Relaxed structures from a DFT study of an O vacancy in amorphous In-Ga oxide (In:Ga = 1:5)

They can include metastable forms and reference structures, such as a clean host or a free molecule. Learned potentials proposed many of the starting structures, and made any amorphous part.

A periodic cell (Ga60In12O107), relaxed in HSE06:
179
Lattice="13.0567 0 0 0 13.0567 0 0 0 13.0567" pbc="T T T"
Ga 11.396 1.087 0.042
O 5.243 10.657 0.04
O 12.604 10.275 0.189
O 12.596 2.467 0.298
Ga 9.62 5.302 0.42
O 1.757 0.498 0.586
O 6.094 5.545 0.585
In 7.18 10.392 0.629
In 1.182 11.499 0.629
Ga 6.326 1.326 0.779
O 4.605 0.469 0.886
Ga 12.183 4.138 0.89
O 12.88 7.465 0.986
O 9.931 8.697 0.966
Ga 2.328 4.037 1.163
O 3.362 5.503 1.203
Ga 9.63 11.872 1.525
O 10.804 0.292 1.57
O 0.661 4.808 1.575
Ga 3.045 1.086 1.72
Ga 2.962 8.786 1.667
O 8.662 6.204 1.825
O 10.676 4.458 1.883
O 4.532 7.82 1.872
In 11.773 9.268 1.891
O 2.369 10.425 2.095
O 7.894 11.931 2.144
Ga 6.876 5.506 2.242
O 7.322 9.011 2.246
O 3.06 2.797 2.286
Ga 8.876 7.979 2.322
Ga 0.549 6.546 2.385
O 6.754 1.513 2.528
O 10.749 10.976 2.628
O 0.3 11.852 2.622
O 2.081 7.512 2.678
O 7.737 4.01 2.935
Ga 3.463 6.301 2.88
Ga 5.824 8.294 3.091
Ga 11.761 12.604 3.115
O 5.238 4.513 3.339
O 2.662 0.363 3.413
Ga 7.135 12.944 3.431
O 0.059 9.075 3.491
In 9.623 4.446 3.619
O 6.659 6.721 3.634
O 10.13 8.08 3.621
O 12.644 1.308 3.661
Ga 6.359 2.985 3.716
O 2.383 4.95 3.676
Ga 1.248 10.586 3.655
O 5.496 12.162 3.694
O 13.005 6.242 4.094
Ga 3.506 3.503 4.161
O 4.814 9.3 4.244
Ga 4.267 0.335 4.343
Ga 1.269 1.178 4.392
O 4.779 2.067 4.391
O 4.16 6.852 4.506
O 9.78 2.606 4.649
O 10.79 12.947 4.691
Ga 0.899 4.569 4.802
O 1.854 2.829 4.925
Ga 5.481 5.628 4.926
O 7.709 0.556 5.048
Ga 11.445 1.878 4.959
O 12.203 3.842 5.042
Ga 13.006 7.897 5.013
Ga 5.077 10.863 5.157
Ga 10.008 8.774 5.271
O 6.936 3.255 5.525
O 9.662 5.394 5.487
Ga 3.539 8.281 5.516
O 9.179 10.364 5.643
Ga 8.396 2.153 5.769
O 4.389 4.324 5.768
O 1.656 7.905 5.8
O 11.76 9.091 5.79
O 4.098 12.386 5.827
O 1.052 0.179 5.936
O 6.692 10.919 6.018
Ga 10.025 11.971 6.018
In 2.079 11.339 6.119
Ga 11.378 4.991 6.277
O 6.503 6.232 6.366
O 3.73 9.919 6.4
O 1.628 4.982 6.546
O 8.776 7.957 6.494
Ga 8.354 6.127 6.615
O 12.184 6.611 6.665
O 11.543 1.451 6.774
Ga 5.285 3.03 6.759
Ga 7.786 9.614 6.902
In 6.85 12.776 6.871
Ga 1.951 6.687 7.168
O 3.753 7.237 7.176
O 3.583 2.329 7.326
O 8.872 12.768 7.295
Ga 0.148 0.831 7.37
Ga 12.078 10.02 7.377
O 5.993 1.441 7.488
Ga 2.266 3.537 7.511
O 0.792 10.321 7.515
O 11.065 11.523 7.523
O 8.889 2.449 7.57
Ga 5.556 7.213 7.638
O 6.139 8.932 7.577
O 0.792 2.513 7.888
O 11.29 4.213 7.885
Ga 10.726 2.533 8.1
O 8.372 5.162 8.202
O 2.959 12.054 8.225
In 4.469 10.197 8.337
O 5.916 3.952 8.363
In 4.17 0.669 8.464
Ga 12.134 7.028 8.476
O 11.367 8.739 8.547
O 8.752 10.167 8.485
O 5.634 12 8.469
Ga 7.675 3.399 8.633
O 0.955 6.749 8.75
Ga 9.451 11.88 8.803
O 0.323 12.952 8.902
O 2.559 4.287 9.298
In 1.485 11.096 9.344
O 5.694 6.82 9.391
Ga 9.728 8.92 9.435
O 11.628 1.829 9.588
Ga 0.225 2.653 9.618
O 10.975 6.388 9.747
O 3.002 9.699 9.741
Ga 5.511 5.05 9.803
O 8.24 7.865 9.816
Ga 1.469 5.573 10.105
In 8.824 5.898 10.108
O 7.963 12.283 10.118
O 4.473 1.997 10.175
O 7.602 2.32 10.248
O 5.72 9.912 10.231
Ga 6.302 11.637 10.157
O 0.034 4.366 10.333
O 10.375 12.369 10.306
Ga 12.138 12.843 10.257
O 9.855 3.945 10.352
O 12.85 11.043 10.498
O 1.589 1.947 10.626
Ga 11.406 4.9 10.734
Ga 6.568 8.285 10.711
Ga 3.176 3.173 10.847
O 7.064 4.926 10.812
Ga 6.053 1.53 11.115
O 10.375 9.3 11.137
O 5.21 12.789 11.108
O 4.382 4.664 11.2
O 0.002 8.157 11.155
Ga 8.992 2.78 11.46
Ga 12.188 9.689 11.507
In 3.835 9.545 11.634
Ga 8.891 12.76 11.648
O 1.972 6.157 11.744
O 5.053 7.852 11.737
O 12.672 0.35 11.975
O 9.855 1.3 12.109
O 9.23 6.531 12.115
O 7.595 8.971 12.195
O 2.773 11.375 12.231
Ga 9.314 8.352 12.327
O 7.278 0.599 12.44
Ga 1.052 1.679 12.394
Ga 6.732 4.306 12.511
Ga 0.954 7.541 12.521
O 2.363 3.109 12.635
O 11.323 4.976 12.564
In 4.152 6.284 12.589
O 5.836 2.691 12.661
Ga 4.358 12.204 12.67
O 8.511 3.835 12.925
O 9.019 11.411 12.913
O 2.54 8.465 12.96

A periodic cell (Ga60In12O107), relaxed in r2SCAN:
179
Lattice="13.0567 0 0 0 13.0567 0 0 0 13.0567" pbc="T T T"
Ga 11.443 1.11 0.071
O 5.189 10.635 0.105
O 12.508 10.308 0.187
O 12.644 2.493 0.294
Ga 9.576 5.285 0.406
In 1.076 11.59 0.429
O 6.072 5.622 0.508
O 1.81 0.516 0.572
In 7.16 10.468 0.747
Ga 6.33 1.385 0.787
O 4.627 0.457 0.927
Ga 12.183 4.175 0.855
O 12.92 7.481 0.897
O 9.913 8.648 1.032
Ga 2.333 4.064 1.146
O 3.367 5.535 1.174
O 0.66 4.852 1.539
Ga 3.053 8.755 1.539
Ga 9.654 11.904 1.542
O 10.847 0.304 1.595
Ga 3.066 1.079 1.763
O 10.641 4.418 1.834
O 8.64 6.194 1.838
O 4.619 7.845 1.816
O 2.274 10.356 1.763
In 11.714 9.25 1.858
Ga 6.804 5.53 2.197
O 7.91 11.984 2.167
O 3.024 2.805 2.291
O 7.341 9.063 2.331
Ga 0.553 6.612 2.359
Ga 8.837 7.955 2.404
O 6.732 1.534 2.551
O 2.112 7.562 2.614
O 0.324 11.831 2.613
O 10.742 10.973 2.655
O 7.673 4.018 2.86
Ga 3.461 6.303 2.874
Ga 5.821 8.325 3.133
Ga 11.784 12.579 3.152
O 5.178 4.584 3.322
Ga 1.2 10.357 3.303
O 2.686 0.329 3.449
O 13.03 8.941 3.419
Ga 7.145 12.987 3.46
In 9.559 4.454 3.576
O 6.65 6.735 3.626
O 12.653 1.279 3.672
Ga 6.32 3.04 3.704
O 2.348 4.962 3.663
O 10.098 8.041 3.698
O 5.533 12.169 3.785
O 12.968 6.218 4.039
Ga 3.469 3.525 4.166
O 4.837 9.375 4.228
Ga 4.29 0.352 4.399
Ga 1.275 1.137 4.412
O 4.758 2.102 4.377
O 4.081 6.972 4.486
O 9.746 2.588 4.609
O 2.266 10.233 4.716
O 10.789 12.93 4.707
Ga 0.846 4.575 4.77
Ga 11.423 1.881 4.946
O 1.824 2.812 4.94
Ga 5.392 5.734 4.938
O 12.152 3.825 5.016
O 7.751 0.505 5.092
Ga 12.912 7.83 5.052
Ga 5.091 10.861 5.238
Ga 9.998 8.801 5.327
Ga 3.318 8.536 5.375
O 6.932 3.256 5.498
O 9.582 5.356 5.471
O 9.147 10.366 5.713
Ga 8.383 2.145 5.774
O 4.353 4.357 5.76
O 1.55 7.846 5.807
O 11.775 9.16 5.786
O 1.026 0.048 5.91
O 4.171 12.457 5.929
Ga 10.027 11.959 6.047
O 6.642 10.776 6.236
Ga 11.293 4.961 6.251
O 6.444 6.268 6.359
In 2.268 11.432 6.442
O 1.562 4.961 6.52
O 3.893 9.942 6.544
Ga 8.277 6.12 6.593
O 12.05 6.623 6.591
O 8.8 7.935 6.571
Ga 5.301 3.039 6.724
O 11.525 1.434 6.766
In 6.881 12.721 6.913
Ga 1.993 6.659 7.135
Ga 7.76 9.489 7.051
O 3.591 2.308 7.243
O 3.704 7.312 7.154
O 8.908 12.776 7.343
Ga 0.113 0.75 7.35
O 6.018 1.417 7.441
Ga 2.248 3.493 7.418
Ga 12.144 10.04 7.398
O 8.889 2.458 7.569
O 0.855 10.318 7.612
O 11.1 11.529 7.555
O 0.799 2.434 7.838
Ga 5.399 6.948 7.839
O 11.299 4.204 7.879
O 6.227 8.651 7.927
Ga 10.72 2.519 8.11
O 8.35 5.179 8.187
O 5.909 3.86 8.338
Ga 12.11 7.005 8.419
In 4.675 10.039 8.426
O 2.938 12.156 8.362
In 4.214 0.71 8.455
O 5.634 11.997 8.524
Ga 7.66 3.409 8.631
O 11.402 8.745 8.556
O 8.759 10.165 8.571
O 0.908 6.709 8.689
Ga 9.495 11.882 8.841
O 0.312 12.921 8.911
O 2.54 4.248 9.226
Ga 9.775 8.905 9.458
In 1.567 11.077 9.481
O 11.63 1.803 9.602
Ga 0.254 2.598 9.577
Ga 5.413 5.255 9.568
O 10.967 6.393 9.734
O 3.096 9.649 9.73
O 8.244 7.893 9.891
Ga 1.437 5.525 10.021
In 8.819 5.894 10.099
O 8.007 12.395 10.127
O 4.476 2.014 10.16
Ga 6.338 11.778 10.206
O 7.576 2.379 10.274
O 9.826 3.921 10.31
O 0.016 4.313 10.285
Ga 12.162 12.845 10.288
O 5.834 10.039 10.388
O 10.418 12.31 10.373
O 1.613 1.932 10.614
O 12.918 11.068 10.601
Ga 11.394 4.857 10.677
O 6.952 5.112 10.683
Ga 3.206 3.223 10.804
Ga 6.746 8.477 10.859
Ga 6.035 1.6 11.135
O 4.426 4.705 11.111
O 0.107 8.216 11.104
O 10.395 9.27 11.174
O 5.234 12.854 11.2
O 5.127 7.734 11.349
Ga 8.979 2.781 11.476
Ga 12.199 9.672 11.512
In 3.936 9.535 11.608
O 1.946 6.061 11.675
Ga 8.928 12.798 11.686
O 12.73 0.308 12.038
O 9.916 1.333 12.116
O 9.209 6.535 12.119
O 2.763 11.385 12.102
Ga 1.106 1.728 12.391
Ga 6.623 4.39 12.357
Ga 1.004 7.475 12.448
Ga 9.352 8.334 12.388
O 7.641 9.006 12.376
O 7.336 0.694 12.467
O 11.289 4.952 12.514
In 4.151 6.323 12.518
O 2.404 3.144 12.61
O 5.781 2.744 12.669
Ga 4.318 12.208 12.696
O 8.411 3.897 12.848
O 2.737 8.255 12.834
O 9.025 11.435 12.938

A periodic cell (Ga60In12O107), relaxed in HSE06:
179
Lattice="13.0567 0 0 0 13.0567 0 0 0 13.0567" pbc="T T T"
Ga 11.431 1.115 0.069
O 5.236 10.645 0.096
O 12.557 10.317 0.182
O 12.628 2.495 0.31
Ga 9.569 5.29 0.41
O 6.059 5.612 0.509
In 1.123 11.578 0.473
O 1.794 0.519 0.57
Ga 6.332 1.394 0.785
In 7.181 10.463 0.757
O 4.627 0.473 0.927
Ga 12.171 4.172 0.875
O 12.938 7.489 0.897
O 9.944 8.63 1.035
Ga 2.33 4.08 1.137
O 3.357 5.556 1.163
O 0.653 4.853 1.536
Ga 3.046 8.741 1.539
Ga 9.656 11.915 1.541
O 10.85 0.304 1.594
Ga 3.059 1.097 1.743
O 8.616 6.205 1.815
O 4.612 7.854 1.839
In 11.74 9.263 1.831
O 2.285 10.341 1.795
O 10.631 4.436 1.851
Ga 6.798 5.535 2.196
O 7.922 11.975 2.179
O 3.022 2.817 2.27
O 7.346 9.056 2.328
Ga 0.553 6.605 2.356
Ga 8.845 7.952 2.397
O 6.75 1.534 2.545
O 2.105 7.556 2.611
O 10.758 10.97 2.624
O 0.33 11.813 2.633
O 7.671 4.028 2.869
Ga 3.458 6.307 2.875
Ga 5.825 8.332 3.138
Ga 11.787 12.567 3.15
O 5.183 4.583 3.311
Ga 1.201 10.336 3.323
O 2.687 0.342 3.426
O 13.017 8.939 3.417
Ga 7.152 12.988 3.46
In 9.55 4.427 3.583
O 6.632 6.734 3.622
O 12.651 1.262 3.676
Ga 6.314 3.039 3.699
O 2.353 4.959 3.655
O 10.067 8.019 3.716
O 5.548 12.166 3.787
O 12.979 6.215 4.039
Ga 3.471 3.52 4.153
O 4.751 2.091 4.341
O 4.861 9.364 4.263
Ga 4.29 0.341 4.371
Ga 1.279 1.134 4.4
O 4.071 6.97 4.492
O 9.75 2.577 4.615
O 2.267 10.218 4.733
O 10.791 12.906 4.706
Ga 0.856 4.568 4.769
Ga 11.428 1.873 4.939
O 1.823 2.81 4.909
Ga 5.388 5.735 4.926
O 12.16 3.822 5.01
O 7.758 0.489 5.097
Ga 12.912 7.821 5.05
Ga 5.095 10.861 5.249
Ga 9.987 8.787 5.331
Ga 3.322 8.535 5.394
O 6.928 3.225 5.489
O 9.576 5.341 5.464
O 4.372 4.342 5.735
O 9.136 10.351 5.715
Ga 8.382 2.129 5.77
O 1.545 7.845 5.813
O 11.765 9.136 5.789
O 1.038 0.06 5.905
O 4.153 12.441 5.892
Ga 10.016 11.944 6.045
Ga 11.292 4.955 6.235
O 6.637 10.78 6.263
O 6.445 6.25 6.352
In 2.271 11.438 6.434
O 1.582 4.957 6.514
Ga 8.276 6.113 6.591
O 12.05 6.609 6.589
O 8.791 7.925 6.573
O 3.89 9.947 6.562
Ga 5.303 3.037 6.723
O 11.54 1.433 6.753
In 6.88 12.717 6.926
Ga 1.988 6.657 7.134
Ga 7.765 9.483 7.058
O 3.698 7.309 7.16
Ga 0.131 0.764 7.344
O 3.591 2.333 7.258
O 8.898 12.758 7.345
O 5.983 1.391 7.416
Ga 2.244 3.504 7.446
Ga 12.137 10.029 7.391
O 11.081 11.504 7.547
O 8.886 2.447 7.564
O 0.843 10.339 7.596
O 0.796 2.445 7.848
Ga 5.401 6.939 7.827
O 11.277 4.198 7.856
O 6.227 8.641 7.92
Ga 10.724 2.512 8.086
O 8.349 5.181 8.193
O 5.925 3.842 8.336
O 2.891 12.22 8.334
Ga 12.102 6.992 8.412
In 4.697 10.024 8.425
In 4.201 0.725 8.453
O 5.608 11.995 8.531
Ga 7.677 3.414 8.632
O 11.402 8.733 8.551
O 8.77 10.148 8.575
O 0.9 6.699 8.684
Ga 9.492 11.868 8.84
O 0.284 12.93 8.9
O 2.524 4.252 9.242
In 1.557 11.102 9.443
Ga 9.787 8.898 9.471
O 11.616 1.819 9.587
Ga 0.233 2.612 9.581
Ga 5.42 5.239 9.566
O 10.96 6.39 9.729
O 3.117 9.726 9.738
O 8.25 7.898 9.916
Ga 1.422 5.53 10.028
In 8.81 5.899 10.102
O 8.001 12.377 10.129
O 4.464 2.007 10.168
Ga 6.327 11.779 10.204
O 7.575 2.385 10.273
O 9.816 3.942 10.333
O 13.053 4.329 10.283
Ga 12.154 12.852 10.286
O 5.847 10.035 10.388
O 10.411 12.32 10.363
O 1.589 1.953 10.621
O 12.934 11.084 10.592
Ga 11.381 4.873 10.701
O 6.951 5.112 10.691
Ga 3.195 3.22 10.809
Ga 6.755 8.484 10.889
Ga 6.033 1.608 11.134
O 4.418 4.706 11.103
O 0.12 8.227 11.109
O 10.42 9.268 11.18
O 5.245 12.861 11.208
O 5.13 7.751 11.374
Ga 8.973 2.786 11.479
Ga 12.226 9.689 11.507
In 3.942 9.547 11.611
O 1.948 6.077 11.669
Ga 8.918 12.802 11.68
O 12.707 0.344 12.019
O 9.902 1.336 12.117
O 9.228 6.535 12.113
O 2.798 11.377 12.162
Ga 1.085 1.732 12.393
Ga 6.629 4.393 12.363
Ga 1.014 7.488 12.448
Ga 9.376 8.329 12.391
O 7.669 9.006 12.391
O 7.334 0.707 12.464
O 11.284 4.951 12.534
In 4.151 6.315 12.503
O 2.39 3.147 12.61
O 5.79 2.748 12.664
Ga 4.354 12.209 12.71
O 2.742 8.271 12.831
O 8.41 3.9 12.851
O 9.018 11.453 12.943
